Relaxed crystal structures

MnRh5 (Cmmm), relaxed in r2SCAN:
{"group": "Cmmm", "cell": {"a": 3.796, "b": 11.438, "c": 3.796}, "sites": [["Mn", "2a", 0, 0, 0], ["Rh", "2c", 0.5, 0, 0.5], ["Rh", "4i", 0, 0.3327, 0], ["Rh", "4j", 0, 0.167, 0.5]]}

Li3Pu2Rh4 (P-3m1), relaxed in r2SCAN:
{"group": "P-3m1", "cell": {"a": 4.398, "c": 8.599}, "sites": [["Li", "1a", 0, 0, 0], ["Li", "2d", "1/3", "2/3", 0.4365], ["Pu", "2d", "1/3", "2/3", 0.7763], ["Rh", "2c", 0, 0, 0.3334], ["Rh", "2d", "1/3", "2/3", 0.114]]}

Li3Pu2Rh4 (I4/mmm), relaxed in r2SCAN:
{"group": "I4/mmm", "cell": {"a": 3.276, "c": 27.362}, "sites": [["Li", "2a", 0, 0, 0], ["Li", "4e", 0, 0, 0.2228], ["Pu", "4e", 0, 0, 0.1105], ["Rh", "4e", 0, 0, 0.4491], ["Rh", "4e", 0, 0, 0.3296]]}

Li3Y2Rh4 (P-3m1), relaxed in r2SCAN:
{"group": "P-3m1", "cell": {"a": 4.476, "c": 8.492}, "sites": [["Li", "1a", 0, 0, 0], ["Li", "2d", "1/3", "2/3", 0.4272], ["Y", "2d", "1/3", "2/3", 0.7818], ["Rh", "2c", 0, 0, 0.3478], ["Rh", "2d", "1/3", "2/3", 0.1066]]}
